Relaxed structures from a DFT study of the aqueous cleavage of the Si-N bond of Si(NH2)2F-NHSiH3 (a cluster model of silicon nitride) by water (helped by F⁻); 3 further explicit waters

They can include metastable forms and fragments. Learned potentials proposed many of the starting structures.

The reactants' complex (2 F, 16 H, 3 N, 4 O and 2 Si atoms, charge -1, singlet), relaxed in B3LYP-D4 in a continuum of water:
27
pbc="F F F"
N -1.945 -0.452 -1.121
Si -0.328 -0.247 -1.644
N 0.376 -1.812 -1.698
F -0.283 0.438 -3.132
N 0.538 0.852 -0.687
Si 1.504 2.214 -1.142
O 0.191 -2.92 0.972
F 0.251 0.777 2.167
O -1.676 -0.965 1.746
O -0.915 3.066 1.715
O 2.075 -1.143 2.177
H -2.564 0.358 -1.167
H -2.451 -1.281 -1.436
H 1.378 -1.854 -1.885
H -0.095 -2.527 -2.254
H 0.436 0.744 0.336
H 2.386 1.873 -2.287
H 0.697 3.396 -1.547
H 2.338 2.598 0.022
H -0.522 -2.344 1.334
H 0.282 -2.599 0.042
H -0.979 -0.293 1.968
H -1.87 -0.785 0.797
H -0.471 2.193 1.896
H -1.335 2.948 0.851
H 1.536 -1.854 1.768
H 1.444 -0.381 2.209

The products' complex (2 F, 16 H, 3 N, 4 O and 2 Si atoms, charge -1, singlet), relaxed in B3LYP-D4 in a continuum of water:
27
pbc="F F F"
N -0.335 1.645 2.602
Si -0.628 0.913 1.074
N -0.659 -0.85 1.936
F -0.66 2.45 0.296
N 1.755 2.051 -1.805
Si 0.895 1.77 -3.293
O 0.131 -4.615 1.574
F -1.437 -2.987 0.346
O -0.045 -1.823 -1.533
O -2.189 0.548 0.546
O 0.622 0.342 0.115
H -0.166 1.142 3.467
H -0.175 2.643 2.695
H 0.259 -1.109 2.307
H -0.955 -1.619 1.297
H 2.757 1.849 -1.824
H 1.191 0.384 -3.723
H -0.554 1.926 -3.02
H 1.259 2.693 -4.404
H 1.624 2.97 -1.376
H 1.027 -4.36 1.308
H 1.005 0.994 -0.53
H -0.595 -2.326 -0.875
H 0.237 -1.037 -1.015
H -2.585 1.261 0.026
H -0.471 -3.981 1.081
H -1.309 -0.872 2.728

An intermediate (2 F, 16 H, 3 N, 4 O and 2 Si atoms, charge -1, singlet), relaxed in B3LYP-D4 in a continuum of water:
27
pbc="F F F"
N 0.111 0.971 -0.852
Si 0.441 -0.162 0.774
N 1.998 -0.583 0.078
F 0.781 -1.107 2.177
N 0.183 1.241 1.772
Si 0.317 1.303 3.489
O -0.255 -0.986 -3.271
F -2.362 -0.869 -1.709
O -2.853 1.588 -1.116
O -0.842 -1.148 0.391
O 1.564 -2.577 -1.823
H 0.775 1.748 -0.924
H -0.834 1.382 -0.855
H 2.688 -0.94 0.738
H 2.455 0.088 -0.538
H -0.075 2.121 1.331
H 1.674 0.967 3.997
H 0.026 2.705 3.898
H -0.648 0.426 4.204
H 0.353 -1.6 -2.803
H -1.086 -0.985 -2.727
H -3.286 1.59 -0.25
H -2.748 0.621 -1.352
H -1.392 -1.002 -0.422
H 0.185 0.433 -1.726
H 1.109 -3.317 -1.392
H 1.721 -1.91 -1.091

An intermediate (2 F, 16 H, 3 N, 4 O and 2 Si atoms, charge -1, singlet), relaxed in B3LYP-D4 in a continuum of water:
27
pbc="F F F"
N -2.405 0.148 -0.347
Si -0.703 -0.096 -0.659
N -0.096 -1.51 -1.513
F -0.782 0.815 -2.133
N 0.462 1.034 -0.03
Si 1.102 2.407 -0.843
O -0.617 -1.103 0.951
F -1.219 -0.046 3.025
O -2.532 1.957 1.871
O 1.835 -2.165 1.388
O 2.639 -1.616 -1.169
H -2.965 0.441 -1.145
H -2.899 -0.582 0.162
H -0.287 -1.519 -2.514
H -0.346 -2.42 -1.126
H 0.809 0.881 0.913
H 1.844 2.078 -2.09
H 0.085 3.432 -1.203
H 2.07 3.056 0.086
H -0.897 -0.621 1.87
H 0.274 -1.513 1.126
H -2.049 1.302 2.433
H -2.553 1.474 1.007
H 2.269 -1.958 0.521
H 2.309 -1.631 2.044
H 1.656 -1.527 -1.369
H 2.994 -0.719 -1.255

An intermediate (2 F, 16 H, 3 N, 4 O and 2 Si atoms, charge -1, singlet), relaxed in B3LYP-D4 in a continuum of water:
27
pbc="F F F"
N 1.092 -0.631 0.503
Si -0.754 -0.533 0.378
N -1.518 -1.829 -0.432
F -0.865 -1.361 1.891
N -1.423 0.892 1.091
Si -1.854 1.116 2.746
O 0.585 -1.013 -3.108
F 0.24 2.608 -1.289
O 2.156 2.138 0.391
O 2.232 -2.001 -1.517
O -0.567 0.347 -1.23
H 1.525 0.311 0.467
H 1.386 -1.055 1.386
H -1.801 -1.8 -1.406
H -1.886 -2.632 0.066
H -1.561 1.703 0.492
H -0.714 0.94 3.684
H -2.947 0.22 3.208
H -2.337 2.517 2.882
H 1.32 -1.47 -2.477
H 1.074 -0.445 -3.722
H 1.428 2.4 -0.24
H 1.918 2.548 1.235
H 2.08 -2.954 -1.446
H 1.54 -1.212 -0.291
H -0.213 1.354 -1.26
H -0.136 -0.161 -2.002

An intermediate (2 F, 16 H, 3 N, 4 O and 2 Si atoms, charge -1, singlet), relaxed in B3LYP-D4 in a continuum of water:
27
pbc="F F F"
N -0.03 2.139 0.488
Si 0.579 0.618 0.97
N 2.042 1.513 1.96
F 0.145 0.003 2.451
N -0.983 -0.266 0.215
Si -2.441 -0.429 1.239
O 0.13 0.467 -3.384
F -1.76 1.308 -1.768
O 1.233 -1.535 -1.946
O 1.691 -0.286 0.193
O -0.52 -3.045 -0.817
H -0.706 2.194 -0.277
H -1.274 0.276 -0.651
H 2.661 2.039 1.336
H 1.711 2.167 2.677
H -0.738 -1.219 -0.111
H -3.586 -0.733 0.349
H -2.681 0.845 1.945
H -2.243 -1.544 2.187
H 1.496 -0.81 -0.696
H 0.553 -0.282 -2.879
H -0.593 0.8 -2.788
H 2.047 -1.924 -2.294
H 2.63 0.825 2.439
H 0.485 3.005 0.609
H 0.227 -2.547 -1.304
H -0.074 -3.576 -0.141

An intermediate (2 F, 16 H, 3 N, 4 O and 2 Si atoms, charge -1, singlet), relaxed in B3LYP-D4 in a continuum of water:
27
pbc="F F F"
N 0.425 -0.361 -1.789
Si 0.11 -0.96 -0.189
N -1.769 -1.207 -0.645
F 0.232 -2.601 0.012
N 2.129 -0.915 0.181
Si 2.483 -1.007 1.939
O -0.155 -0.084 1.114
F -2.986 1.261 -0.993
O 0.69 2.444 0.795
O -2.508 1.106 1.611
O -0.723 2.329 -1.702
H -0.21 -0.61 -2.546
H 1.375 -0.321 -2.15
H -1.93 -1.824 -1.447
H -2.248 -0.298 -0.842
H 2.616 -1.65 -0.344
H 1.597 -1.998 2.576
H 3.888 -1.47 2.072
H 2.365 0.338 2.529
H -2.268 -1.628 0.144
H 0.427 1.5 0.985
H 0.223 2.615 -0.049
H 2.499 -0.03 -0.188
H -1.631 0.644 1.493
H -2.79 1.244 0.672
H -0.214 1.491 -1.799
H -1.627 1.994 -1.438

An intermediate (2 F, 16 H, 3 N, 4 O and 2 Si atoms, charge -1, singlet), relaxed in B3LYP-D4 in a continuum of water:
27
pbc="F F F"
N 1.336 0.333 0.68
Si -0.416 0.204 0.512
N -1.064 -1.22 -0.311
F -0.476 -0.691 2.028
N -1.481 1.402 1.207
Si -2.115 1.411 2.803
O 1.176 -0.087 -3.02
F 0.169 3.425 -1.119
O 0.63 -3.289 -1
O 2.628 -1.375 -1.1
O -0.368 1.127 -1.057
H 1.748 1.19 0.311
H 1.7 0.172 1.617
H -1.554 -1.03 -1.185
H -1.672 -1.791 0.276
H -1.768 2.174 0.61
H -1.079 1.471 3.87
H -2.994 0.252 3.121
H -2.951 2.638 2.939
H 1.795 -0.563 -2.406
H 1.727 0.561 -3.483
H 0.025 -2.529 -0.728
H 0.649 -3.881 -0.233
H 2.062 -2.18 -1.078
H 2.202 -0.787 -0.407
H -0.073 2.366 -1.078
H 0.16 0.699 -1.771
